Relaxed structures: Immm CsO(011) on R-3c Al2O3(0001)

4 cells of CsO(011) on 4 of Al2O3(0001), with [100] along [10-10]; the film is strained by −3.5% and −3.9% in the plane and +5.7% along its normal. The learned potential PET-MAD placed the film on the substrate, for up to three pairs of terminations. DFT then relaxed up to 6 Å on each side of the interface, with the rest of the substrate held and the rest of the film rigid, and the same atoms of each slab alone.

The interface (64 Al, 32 Cs and 128 O atoms), relaxed in r2SCAN+rVV10:
224
Lattice="0 8.2256 0 -9.4981 0 0 0 0 50.4" pbc="T T F"
Al -4.748 2.742 6.951
Al 0.001 2.742 6.951
Al -7.123 6.855 6.951
Al -2.374 6.855 6.951
O -6.249 0.062 7.144
O -1.5 0.062 7.144
O -8.694 1.268 7.144
O -3.945 1.268 7.144
O -6.427 2.781 7.144
O -1.678 2.781 7.144
O -8.623 4.175 7.144
O -3.874 4.175 7.144
O -6.32 5.381 7.144
O -1.571 5.381 7.144
O -8.802 6.894 7.144
O -4.053 6.894 7.144
Al -7.123 1.37 8.027
Al -2.374 1.37 8.027
Al -4.749 5.483 8.027
Al 0 5.483 8.027
Al -4.749 0 8.29
Al 0 0 8.29
Al -7.123 4.112 8.29
Al -2.374 4.112 8.29
O -7.861 0.089 9.291
O -3.112 0.089 9.291
O -5.646 1.371 9.292
O -0.896 1.371 9.292
O -7.864 2.649 9.29
O -3.115 2.649 9.29
O -5.486 4.202 9.291
O -0.737 4.202 9.291
O -8.02 5.484 9.292
O -3.271 5.484 9.292
O -5.489 6.762 9.29
O -0.74 6.762 9.29
Al -4.749 2.741 10.165
Al 0 2.741 10.165
Al -7.123 6.854 10.165
Al -2.375 6.854 10.165
Al -7.124 1.371 10.622
Al -2.375 1.371 10.622
Al -4.749 5.484 10.622
Al 0 5.484 10.622
O -8.771 1.482 11.468
O -4.022 1.482 11.468
O -6.203 2.742 11.468
O -1.454 2.742 11.468
O -8.771 4.001 11.468
O -4.022 4.001 11.468
O -6.396 5.595 11.468
O -1.647 5.595 11.468
O -8.578 6.855 11.468
O -3.829 6.855 11.468
O -6.396 8.114 11.468
O -1.647 8.114 11.468
Al -4.749 0 12.306
Al 0 0 12.306
Al -7.124 4.113 12.306
Al -2.375 4.113 12.306
Al -4.749 2.742 12.789
Al 0 2.742 12.789
Al -7.124 6.855 12.789
Al -2.375 6.855 12.789
O -8.044 0 13.627
O -3.295 0 13.627
O -5.476 1.26 13.627
O -0.727 1.26 13.627
O -7.851 2.853 13.627
O -3.102 2.853 13.627
O -5.669 4.113 13.627
O -0.92 4.113 13.627
O -7.851 5.372 13.627
O -3.102 5.372 13.627
O -5.476 6.966 13.627
O -0.727 6.966 13.627
Al -7.124 1.371 14.465
Al -2.375 1.371 14.465
Al -4.749 5.484 14.465
Al 0 5.484 14.465
Al -4.749 0 14.947
Al 0 0 14.947
Al -7.124 4.113 14.947
Al -2.375 4.113 14.947
O -6.396 0.111 15.785
O -1.647 0.111 15.785
O -8.578 1.371 15.785
O -3.829 1.371 15.785
O -6.396 2.631 15.785
O -1.647 2.631 15.785
O -8.771 4.224 15.785
O -4.022 4.224 15.785
O -6.203 5.484 15.785
O -1.454 5.484 15.785
O -8.771 6.743 15.785
O -4.022 6.743 15.785
Al -4.749 2.742 16.623
Al 0 2.742 16.623
Al -7.124 6.855 16.623
Al -2.375 6.855 16.623
Al -7.124 1.371 17.106
Al -2.375 1.371 17.106
Al -4.749 5.484 17.106
Al 0 5.484 17.106
O -5.476 1.482 17.944
O -0.727 1.482 17.944
O -8.044 2.742 17.944
O -3.295 2.742 17.944
O -5.476 4.001 17.944
O -0.727 4.001 17.944
O -7.851 5.595 17.944
O -3.102 5.595 17.944
O -5.669 6.855 17.944
O -0.92 6.855 17.944
O -7.851 8.114 17.944
O -3.102 8.114 17.944
Al -9.481 0.027 18.834
Al -4.734 0.029 18.833
Al -7.144 4.086 18.808
Al -2.394 4.089 18.814
Al -7.114 6.852 19.144
Al -2.366 6.851 19.143
Al -4.753 2.752 19.302
Al -0.005 2.751 19.302
O -8.776 1.258 20.111
O -4.025 1.261 20.11
O -6.414 2.855 20.112
O -1.665 2.857 20.115
O -8.588 4.129 20.108
O -3.84 4.13 20.11
O -6.392 5.481 20.194
O -1.643 5.483 20.186
O -8.651 6.931 20.182
O -3.9 6.936 20.185
O -6.244 8.167 20.166
O -1.499 8.17 20.174
Al -7.134 1.423 21.201
Al -2.385 1.431 21.195
Al -9.482 5.438 21.225
Al -4.731 5.434 21.234
Al -7.129 4.065 21.435
Al -2.385 4.072 21.45
Al -9.487 0.06 21.491
Al -4.736 0.052 21.482
Al -7.114 6.837 21.689
Al -2.364 6.858 21.683
O -7.878 0.077 22.239
O -3.13 0.089 22.249
O -5.61 1.369 22.277
O -0.848 1.391 22.284
O -7.867 2.703 22.31
O -3.124 2.705 22.311
O -5.539 4.159 22.282
O -0.799 4.177 22.277
O -7.962 5.434 22.262
O -3.211 5.448 22.255
O -5.469 6.824 22.253
O -0.72 6.829 22.25
Al -4.753 2.744 22.944
Al -9.493 2.776 22.944
O -4.87 2.488 24.712
O -0.1 3.05 24.709
Cs -6.793 0.012 24.909
Cs -2.277 1.068 24.903
Cs -7.012 4.497 24.926
Cs -2.021 5.561 24.914
O -8.911 1.998 25.515
O -4.145 3.53 25.497
O -8.83 6.194 26.333
O -4.079 7.57 26.325
O -7.803 6.099 27.402
O -3.052 7.663 27.397
Cs -4.843 1.622 27.536
Cs -0.104 3.917 27.539
Cs -0.179 0.008 27.747
Cs -4.92 5.537 27.751
Cs -7.618 1.745 30.379
Cs -2.869 3.802 30.379
Cs -7.618 5.858 30.379
Cs -2.869 7.915 30.379
O -4.752 1.721 31.125
O -0.003 3.778 31.125
O -4.752 5.834 31.125
O -0.003 7.89 31.125
O -3.734 1.729 32.233
O -8.483 3.785 32.233
O -3.734 5.842 32.233
O -8.483 7.898 32.233
Cs -0.87 1.715 32.978
Cs -5.619 3.771 32.978
Cs -0.87 5.827 32.978
Cs -5.619 7.884 32.978
Cs -3.618 1.745 35.511
Cs -8.367 3.802 35.511
Cs -3.618 5.858 35.511
Cs -8.367 7.915 35.511
O -0.752 1.721 36.257
O -5.501 3.778 36.257
O -0.752 5.834 36.257
O -5.501 7.89 36.257
O -9.232 1.729 37.365
O -4.483 3.785 37.365
O -9.232 5.842 37.365
O -4.483 7.898 37.365
Cs -6.369 1.715 38.109
Cs -1.62 3.771 38.109
Cs -6.369 5.827 38.109
Cs -1.62 7.884 38.109
Cs -9.121 1.735 40.667
Cs -4.372 3.791 40.667
Cs -9.121 5.848 40.667
Cs -4.372 7.904 40.667
O -6.285 1.737 41.426
O -1.536 3.793 41.426
O -6.285 5.849 41.426
O -1.536 7.906 41.426
O -5.223 1.734 42.489
O -0.474 3.791 42.489
O -5.223 5.847 42.489
O -0.474 7.903 42.489
Cs -2.332 1.733 43.334
Cs -7.081 3.789 43.334
Cs -2.332 5.846 43.334
Cs -7.081 7.902 43.334

The strained slab of Immm CsO(011) alone (32 Cs and 32 O atoms), relaxed in r2SCAN+rVV10:
64
Lattice="0 8.2256 0 -9.4981 0 0 0 0 32" pbc="T T F"
Cs -2.113 1.732 6.936
Cs -6.862 3.8 6.936
Cs -2.113 5.846 6.935
Cs -6.863 7.914 6.935
O -8.751 1.746 7.766
O -4.002 3.789 7.765
O -8.75 5.859 7.766
O -4.001 7.902 7.765
O -7.648 1.745 8.775
O -2.899 3.789 8.774
O -7.648 5.858 8.775
O -2.899 7.901 8.775
Cs -4.819 1.733 9.586
Cs -0.07 3.802 9.586
Cs -4.818 5.846 9.588
Cs -0.069 7.914 9.588
Cs -7.579 1.74 12.139
Cs -2.83 3.796 12.139
Cs -7.579 5.853 12.139
Cs -2.83 7.909 12.139
O -4.713 1.716 12.884
O -9.462 3.772 12.884
O -4.713 5.829 12.884
O -9.462 7.885 12.884
O -3.695 1.724 13.992
O -8.444 3.78 13.992
O -3.695 5.837 13.992
O -8.444 7.893 13.992
Cs -0.831 1.709 14.737
Cs -5.58 3.766 14.737
Cs -0.831 5.822 14.737
Cs -5.58 7.878 14.737
Cs -3.579 1.74 17.27
Cs -8.328 3.796 17.27
Cs -3.579 5.853 17.27
Cs -8.328 7.909 17.27
O -0.713 1.716 18.016
O -5.462 3.772 18.016
O -0.713 5.829 18.016
O -5.462 7.885 18.016
O -9.193 1.724 19.124
O -4.444 3.78 19.124
O -9.193 5.837 19.124
O -4.444 7.893 19.124
Cs -6.33 1.709 19.868
Cs -1.581 3.766 19.868
Cs -6.33 5.822 19.868
Cs -1.581 7.878 19.868
Cs -9.082 1.729 22.426
Cs -4.333 3.786 22.426
Cs -9.082 5.842 22.426
Cs -4.333 7.899 22.426
O -6.246 1.731 23.185
O -1.497 3.788 23.185
O -6.246 5.844 23.185
O -1.497 7.901 23.185
O -5.184 1.729 24.248
O -0.435 3.785 24.248
O -5.184 5.842 24.248
O -0.435 7.898 24.248
Cs -2.293 1.728 25.093
Cs -7.042 3.784 25.093
Cs -2.293 5.84 25.093
Cs -7.042 7.897 25.093
